Relaxed structures: amorphous In63Al32W5 oxide

A learned potential made each cell by melting and quenching, and DFT then relaxed it at 0 K.

A cell of the glass, with its volume free (Al12In24O60W2), relaxed in r2SCAN+rVV10:
98
Lattice="10.7248 0 0 0 10.7248 0 0 0 10.7248" pbc="T T T"
O 0.438 8.933 0.4
Al 4.136 0.871 0.599
O 1.942 3.551 0.598
In 9.288 8.015 0.645
O 10.018 3.411 0.718
In 3.827 4.395 0.793
Al 3.234 7.399 0.752
O 4.663 2.509 1.05
O 10.32 6.233 0.977
O 4.729 6.403 0.969
Al 0.698 2.348 1.172
Al 6.491 9.235 1.18
O 8.194 9.697 1.289
O 2.618 0.307 1.402
O 10.568 0.742 1.425
O 7.536 6.854 1.362
O 5.369 10.589 1.4
O 7.789 1.714 1.48
Al 1.072 10.144 1.496
In 8.775 5.05 1.711
Al 8.914 0.449 1.996
O 2.958 8.054 2.322
In 6.047 2.234 2.583
O 7.043 4.264 2.61
In 5.905 6.258 2.75
O 5.953 8.494 2.808
O 0.98 2.715 2.905
O 4.278 4.897 3.036
O 0.828 9.389 3.039
In 4.165 9.718 2.971
O 4.232 1.03 3.543
O 9.126 0.239 3.689
O 9.479 5.078 3.792
Al 1.864 8.102 3.816
O 1.277 6.425 3.934
O 9.208 8.369 3.912
In 2.238 1.524 4.023
In 0.917 4.419 4.014
O 6.698 0.169 4.448
In 7.303 8.8 4.449
Al 10.363 9.834 4.462
O 5.753 3.02 4.59
Al 4.38 4.22 4.639
O 6.754 6.386 4.675
O 3.296 8.907 4.724
In 7.668 4.273 4.752
O 2.776 3.505 4.904
In 10.103 6.834 4.908
O 0.796 0.426 4.982
O 8.799 2.474 5.145
Al 8.252 0.788 5.212
O 0.741 8.536 5.358
In 5.156 1.093 5.536
O 3.128 1.075 5.987
O 0.356 4.485 6.03
In 2.12 9.961 6.133
O 9.16 10.208 6.067
O 4.768 5.031 6.169
In 5.6 6.927 6.499
O 6.945 8.494 6.482
O 7.087 1.224 6.794
In 9.696 3.134 6.897
O 9.927 6.688 6.942
In 2.797 2.934 6.991
O 7.887 4.276 6.959
O 0.866 2.018 7.321
O 5.054 10.383 7.341
O 4.817 2.43 7.416
Al 0.695 5.588 7.417
In 8.508 9.12 7.76
In 5.874 4.148 7.941
O 2.295 4.691 7.909
O 4.139 7.371 7.976
O 6.6 6.175 8.212
O 1.549 6.932 8.233
O 1.8 10.346 8.161
W 6.114 0.914 8.344
In 8.647 5.827 8.387
W 0.348 0.889 8.681
O 9.464 1.896 8.741
O 10.421 4.679 8.651
Al 3.169 6.019 8.751
O 10.136 10.035 8.84
In 4.556 9.16 9.009
O 7.302 10.506 9.032
O 6.588 2.498 9.266
O 8.785 7.715 9.332
In 1.162 8.602 9.262
O 4.567 4.955 9.468
O 4.616 0.563 9.646
O 1.104 1.454 10.154
O 7.868 4.808 10.277
In 6.326 6.391 10.281
O 3.045 8.695 10.308
In 8.305 2.732 10.402
O 5.978 8.475 10.4
In 0.65 4.948 10.494
O 2.46 6.099 10.527

A cell of the glass, with its volume free (Al12In24O60W2), relaxed in r2SCAN+rVV10:
98
Lattice="10.6347 0 0 0 10.6347 0 0 0 10.6347" pbc="T T T"
In 3.479 0.163 0.079
O 7.61 9.326 0.242
Al 8.945 10.619 0.311
O 10.053 3.345 0.365
O 6.074 1.909 0.599
O 5.614 7.194 0.666
Al 3.934 6.57 0.809
In 4.576 3.399 0.907
In 8.076 3.166 0.988
In 8.405 7.664 1.123
O 5.209 9.964 1.095
O 2.971 2.04 1.186
O 10.251 6.626 1.166
O 6.441 4.472 1.334
In 0.992 8.392 1.4
In 1.2 3.441 1.564
O 9.798 9.478 1.551
O 2.263 10.232 1.716
O 8.447 1.075 1.778
O 2.99 7.676 1.813
O 3.94 5.169 1.9
In 6.459 0.537 2.276
O 0.696 1.609 2.619
In 4.619 8.875 2.833
O 8.83 4.033 2.863
In 6.03 5.745 2.892
W 2.429 0.928 3.102
O 1.18 4.824 3.069
O 7.947 6.954 3.06
In 9.829 0.178 3.197
In 9.968 5.802 3.232
O 0.591 7.676 3.322
O 4.201 0.231 3.419
O 6.676 9.4 3.405
In 2.641 6.306 3.505
O 3.023 2.531 3.713
O 4.804 7.125 3.789
O 6.297 1.893 3.89
Al 7.709 8.287 4.286
In 7.755 3.227 4.407
O 1.662 0.044 4.477
O 9.288 9.092 4.536
O 9.279 1.298 4.836
O 6.484 4.874 4.753
O 3.388 5.265 5.144
Al 0.28 7.955 5.058
O 10.107 6.361 5.342
O 2.12 7.516 5.271
In 5.372 0.844 5.429
In 2.747 3.453 5.571
O 0.727 3.392 5.871
O 7.285 7.526 5.853
O 4.366 9.729 5.872
Al 10.033 2.312 6.073
Al 6.385 5.976 6.104
O 8.66 3.431 6.232
O 6.897 10.28 6.224
In 2.397 9.571 6.274
O 0.339 9.167 6.437
In 8.942 10.278 6.393
O 3.844 1.958 6.5
Al 3.164 6.536 6.476
O 4.921 6.671 6.726
In 0.217 5.193 6.904
In 5.679 8.689 7.069
O 10.135 1.191 7.411
O 2.31 5.274 7.52
O 6.684 2.261 7.61
O 7.23 5.366 7.577
O 2.85 7.97 7.557
Al 7.962 3.741 7.876
O 2.214 0.14 8.113
Al 3.13 1.642 8.088
In 8.379 7.294 8.197
O 8.953 9.272 8.249
O 10.345 6.621 8.342
O 9.738 3.974 8.392
In 0.337 9.728 8.588
O 2.082 2.91 8.682
O 6.367 7.774 8.833
O 6.171 10.412 8.978
In 0.089 2.264 9.211
Al 2.766 4.701 9.185
Al 2.845 8.004 9.245
O 4.398 1.543 9.328
W 6.414 1.525 9.26
O 7.288 3.576 9.575
O 4.498 4.293 9.629
In 6.237 5.555 9.721
O 4.126 9.065 9.74
O 8.122 1.184 9.838
O 3.27 6.439 9.844
O 1.359 8.562 9.981
In 10.246 5.397 10.088
O 10.541 0.43 10.182
O 8.196 6.262 10.155
Al 5.899 8.895 10.265
O 1.581 4.677 10.524

A cell of the glass, with its volume free (Al13In25O63W2), relaxed in r2SCAN+rVV10:
103
Lattice="10.9216 0 0 0 10.9216 0 0 0 10.9216" pbc="T T T"
In 7.111 3.451 0.103
O 1.555 4.551 0.129
O 0.625 1.787 0.266
O 3.438 2.762 0.579
In 9.694 5.727 0.646
In 2.194 9.453 0.615
In 9.532 1.831 0.825
Al 4.14 4.406 0.773
O 8.411 10.904 0.802
Al 1.727 2.978 0.929
Al 1.86 6.064 1.034
In 4.628 1.104 1.251
O 9.032 3.861 1.384
In 9.497 9.162 1.358
O 5.642 3.973 1.526
O 6.895 7.525 1.472
In 5.138 8.511 1.714
O 3.338 5.57 1.846
O 0.484 9.802 1.808
O 2.837 0.157 1.906
O 0.445 6.285 1.948
O 8.994 6.595 2.534
O 5.516 10.425 2.5
O 7.206 2.239 2.667
O 1.459 2.931 2.681
In 0.832 0.719 2.817
O 9.803 1.39 2.847
O 3.27 8.006 2.854
In 7.554 0.201 3.017
Al 7.297 6.59 3.146
O 8.527 9.328 3.117
O 4.61 1.992 3.241
O 5.484 6.828 3.317
W 5.846 3.438 3.539
O 7.244 4.759 3.465
Al 10.467 6.284 3.458
In 8.956 3.264 3.557
In 3.86 0.055 3.796
W 3.733 6.457 3.79
O 4.532 4.644 3.994
O 10.494 4.615 4.029
Al 1.238 3.992 4.089
O 2.103 5.563 4.239
O 1.946 0.517 4.586
O 7.651 7.185 4.827
O 10.757 7.368 4.785
In 9.137 8.703 4.964
O 7.246 0.152 5.073
O 6.376 2.95 5.157
O 10.415 10.391 5.305
O 9.397 2.414 5.479
O 3.925 7.117 5.474
O 4.236 10.15 5.543
O 1.16 3.239 5.665
Al 1.169 10.28 5.675
O 2.038 8.779 6.024
In 8.891 0.541 6.408
Al 3.858 8.657 6.416
Al 10.27 3.537 6.546
In 1.038 6.868 6.477
In 5.783 0.125 6.624
In 2.46 2.022 6.65
In 6.888 7.264 6.742
O 4.504 1.991 6.834
O 8.377 9.249 6.817
O 10.7 5.287 7.024
In 6.747 3.366 7.159
O 5.54 8.77 7.159
O 1.515 0.114 7.266
O 8.629 4.115 7.32
O 6.021 5.447 7.355
O 7.271 1.274 7.633
O 2.263 5.822 7.922
O 0.008 2.752 8.016
O 0.44 8.296 8.005
Al 9.3 5.449 8.203
O 8.408 6.963 8.24
O 3.33 8.685 8.23
Al 1.736 9.479 8.22
In 9.45 8.821 8.574
O 4.906 10.878 8.612
O 9.626 0.007 8.702
O 2.439 2.47 8.778
In 1.143 4.339 8.895
In 0.518 1.093 9.135
In 4.466 1.948 9.06
O 5.871 3.504 9.069
Al 5.752 5.345 9.118
Al 5.161 9.161 9.059
O 5.414 7.258 9.317
In 3.294 6.873 9.352
O 6.966 9.373 9.551
In 7.581 0.457 9.659
O 10.247 5.229 9.66
O 1.515 10.272 9.769
O 8.515 2.303 10.046
O 4.251 5.16 10.135
O 7.257 5.388 10.184
In 7.314 7.468 10.356
O 5.922 1.489 10.707
O 9.405 7.864 10.687
O 2.059 7.427 10.907
O 4.292 9.237 10.871

A cell of the glass, with its volume free (Al12In24O60W2), relaxed in r2SCAN+rVV10:
98
Lattice="10.6365 0 0 0 10.6365 0 0 0 10.6365" pbc="T T T"
O 4.936 4.654 0.289
O 2.752 3.392 0.369
O 3.015 8.442 0.499
Al 8.876 4.531 0.847
In 9.96 7.496 0.825
In 9.955 1.674 0.878
In 1.231 4.715 0.944
Al 4.67 0.557 1.003
In 7.627 10.118 1.042
In 1.632 9.938 1.067
In 4.916 8.336 1.19
Al 6.109 5.257 1.421
O 5.278 2.16 1.476
Al 4.059 3.444 1.651
O 10.249 3.608 1.826
O 7.393 4.054 1.822
O 6.368 6.976 1.799
O 3.158 0.383 2.026
O 8.086 1.319 1.982
O 9.117 5.953 2.077
O 8.854 8.753 2.204
O 0.202 0.383 2.311
Al 6.836 2.483 2.27
O 0.838 8.188 2.304
O 5.763 10.243 2.256
O 4.867 4.702 2.678
O 1.59 5.312 2.921
O 2.963 2.908 3.079
O 4.194 7.993 3.21
In 7.835 7.207 3.297
Al 2.803 1.182 3.567
In 2.338 7.241 3.589
Al 10.354 8.671 3.638
In 10.177 4.831 3.716
O 6.317 2.512 3.949
Al 10.396 0.734 3.972
In 5.857 0.321 4.226
Al 2.481 4.197 4.254
O 9.794 7.095 4.359
O 9.674 2.171 4.605
Al 5.276 7.883 4.563
O 6.704 8.944 4.565
O 9.602 9.944 4.618
O 3.866 0.348 4.703
O 1.399 0.988 4.664
In 5.276 4.468 4.669
O 6.274 6.404 4.685
O 8.452 4.693 4.794
O 3.167 5.771 4.944
O 1.316 8.605 4.86
O 0.973 4.071 5.197
In 7.889 2.728 5.488
O 3.62 3.439 5.634
O 6.901 0.889 5.931
O 4.351 8.319 6.009
In 7.772 5.967 6.23
In 2.494 10.287 6.236
In 0.337 2.371 6.347
In 7.951 9.73 6.271
O 6.367 3.985 6.406
In 0.113 7.663 6.38
O 8.704 7.857 6.759
In 2.497 4.934 6.975
In 5.034 2.521 7.149
O 9.135 3.049 7.295
O 9.146 0.236 7.522
O 3.946 0.775 7.5
O 1.245 0.875 7.468
O 0.727 6.042 7.509
O 6.311 6.742 7.565
O 1.323 8.881 7.639
W 4.863 8.001 7.751
O 6.122 9.417 7.809
O 3.583 6.611 7.943
O 1.218 3.451 8.103
O 8.408 5.695 8.228
O 3.783 3.757 8.384
In 10.141 4.548 8.583
O 6.178 1.572 8.679
In 8.199 1.714 8.748
O 3.826 9.139 8.705
In 10.621 10.24 8.798
Al 5.066 0.092 8.889
In 2.424 1.875 9.03
W 7.304 6.751 9.326
In 2.126 7.689 9.293
O 5.596 7.361 9.731
Al 3.603 4.619 9.877
O 8.327 8.034 10.005
O 3.878 0.863 10.079
O 9.072 3.199 10.138
O 8.922 0.283 10.222
O 2.337 5.802 10.151
O 0.463 8.705 10.216
O 0.966 0.881 10.287
O 10.21 5.539 10.502
O 5.779 10.054 10.53
O 7.416 5.474 10.567

A cell of the glass, with its volume free (Al13In25O63W2), relaxed in r2SCAN+rVV10:
103
Lattice="10.9095 0 0 0 10.9095 0 0 0 10.9095" pbc="T T T"
Al 5.198 3.476 0.017
Al 5.8 7.155 0.006
O 7.563 2.74 0.08
Al 0.331 0.315 0.291
O 9.623 0.934 0.277
In 2.936 5.667 0.427
O 1.749 1.401 0.461
In 5.731 0.064 0.607
O 9.003 5.344 0.756
In 8.786 7.499 0.87
Al 3.603 8.696 0.872
O 4.95 1.931 0.975
O 0.099 7.014 1.007
O 4.35 6.98 1.207
Al 8.464 1.768 1.256
O 6.831 7.136 1.512
O 0.825 10.178 1.589
O 1.633 4.601 1.696
O 4.026 10.268 1.727
O 5.095 4.276 1.765
O 7.376 0.481 1.915
In 10.47 4.859 2.121
In 2.337 0.618 2.323
O 9.265 2.9 2.322
O 2.624 8.207 2.369
Al 4.79 2.713 2.559
In 0.601 8.332 2.607
In 5.756 5.976 2.87
O 9.331 8.333 2.941
O 3.091 2.503 2.957
Al 2.031 3.835 3.247
Al 6.812 0.402 3.6
O 0.338 0.796 3.667
O 5.886 1.93 3.675
O 10.785 6.441 3.669
In 3.849 9.159 3.704
O 0.366 3.779 3.916
O 7.85 6.08 3.879
O 5.812 9.913 4.038
O 2.727 0.076 4.318
In 9.734 2.289 4.277
O 4.77 7.135 4.429
W 9.036 7.235 4.423
O 2.637 4.843 4.513
O 5.312 4.705 4.563
O 8.161 0.772 4.678
O 1.175 8.965 4.754
O 8.425 3.565 5.241
W 0.857 0.042 5.264
Al 3.958 5.655 5.346
O 8.039 8.474 5.345
In 6.362 3.126 5.367
In 0.773 5.372 5.436
In 5.923 8.417 5.722
O 3.767 9.087 5.842
O 9.865 6.449 5.914
O 0.204 1.714 6
O 10.333 10.112 5.989
O 2.435 6.702 6.133
O 4.642 2.152 6.206
Al 2.121 8.459 6.156
In 4.223 0.18 6.294
In 8.354 10.533 6.403
O 6.265 10.339 6.722
O 2.019 10.898 6.72
In 8.755 4.693 6.916
O 0.015 4.278 7.196
O 4.153 5.094 7.165
O 6.773 3.751 7.379
O 7.658 6.407 7.376
O 5.28 7.708 7.609
In 3.971 3.075 7.895
O 1.792 8.507 7.908
O 8.955 1.213 8.003
In 0.119 2.107 8.052
O 8.307 9.215 8.094
In 3.19 6.917 8.231
In 5.974 5.632 8.319
O 4.244 10.74 8.441
Al 8.425 7.513 8.515
O 2.286 2.069 8.597
In 5.906 9.469 8.713
In 7.278 2.215 8.842
O 10.036 6.97 8.923
In 2.316 10.401 8.857
O 8.804 4.227 9.065
In 10.81 5.088 9.206
O 5.333 2.617 9.34
O 0.382 0.059 9.39
O 1.717 6.134 9.639
In 9.011 10.567 9.574
O 4.519 6.449 9.72
O 6.934 0.162 9.766
O 0.403 3.251 9.918
O 7.304 7.436 9.886
In 0.579 8.013 10.083
Al 2.046 2.717 10.277
O 6.317 4.924 10.392
O 3.407 3.818 10.477
O 2.442 8.908 10.456
Al 7.988 4.414 10.626
O 9.732 9.047 10.744
O 5.232 8.965 10.756

A cell of the glass, with its volume free (Al12In24O60W2), relaxed in r2SCAN+rVV10:
98
Lattice="10.7903 0 0 0 10.7903 0 0 0 10.7903" pbc="T T T"
In 1.623 5.78 0.061
Al 3.213 8.4 0.094
O 0.16 10.568 0.226
O 7.116 10.391 0.344
W 9.168 10.51 0.255
O 3.556 6.582 0.591
O 7.555 3.356 0.69
In 9.343 7.408 0.716
O 8.792 5.427 0.818
Al 6.222 8.916 0.772
O 0.589 7.313 0.867
O 7.215 7.494 0.866
O 4.567 1.183 0.962
Al 7.002 5.73 1.038
Al 9.262 3.711 1.089
In 6.644 1.568 1.18
Al 3.295 2.793 1.267
O 8.88 1.072 1.47
O 2.143 4.35 1.544
O 2.541 9.061 1.549
O 2.063 1.587 1.765
O 9.264 9.283 1.802
O 4.488 3.473 2.34
In 4.018 5.522 2.348
In 3.79 10.483 2.281
O 5.529 9.258 2.417
O 6.135 5.538 2.561
O 9.942 3.467 2.674
In 1.138 7.852 2.84
O 10.476 6.217 3.168
In 0.891 4.556 3.34
O 7.018 2.027 3.351
Al 1.753 1.454 3.491
Al 8.903 9.365 3.54
O 2.525 6.213 3.62
In 9.321 1.794 3.703
O 7.721 8.098 3.805
O 0.278 0.587 3.866
In 5.998 3.797 3.864
O 3.211 0.616 3.975
Al 6.139 8.801 4.019
O 8.268 0.035 4.24
O 10.267 8.574 4.295
O 2.205 8.828 4.309
O 1.655 2.962 4.371
In 9.11 6.514 4.67
Al 6.739 0.988 4.893
O 5.807 10.245 5.049
O 7.764 4.604 5.067
O 5.371 7.653 5.102
O 4.796 5.007 5.227
O 5.215 2.106 5.288
In 3.325 7.383 5.279
In 0.715 9.868 5.334
O 9.732 2.742 5.617
In 3.887 0.514 5.998
O 10.573 5.458 5.971
In 6.451 6.018 6.209
In 0.826 2.321 6.298
O 1.791 0.5 6.403
O 7.526 1.694 6.355
Al 8.222 3.369 6.454
O 8.255 7.052 6.466
In 4.633 3.589 6.749
O 3.544 9.155 6.68
O 2.033 6.863 6.857
O 1.755 4.066 6.971
In 5.665 8.99 7.075
O 6.622 4.133 7.333
O 0.162 9.25 7.281
W 0.804 5.702 7.407
O 7.613 9.565 7.58
O 3.465 2.168 7.721
O 5.231 0.133 7.776
O 5.59 7.081 7.797
In 9.198 8.3 7.875
In 7.285 0.701 8.167
O 8.848 3.424 8.217
In 2.041 9.309 8.151
O 3.903 4.633 8.498
O 10.436 6.625 8.47
O 0.775 2.154 8.551
Al 2.476 3.479 8.623
O 1.275 4.794 9.149
Al 9.942 2.467 9.156
In 4.31 1.053 9.44
In 6.994 3.844 9.38
In 4.525 6.409 9.38
O 2.538 7.693 9.412
O 9.036 0.898 9.459
O 6.25 1.902 9.598
O 2.652 10.582 9.728
O 9.095 8.885 9.979
O 2.955 2.729 10.271
O 6.077 5.372 10.371
In 1.336 1.343 10.541
O 4.88 8.744 10.474
O 10.386 2.987 10.749
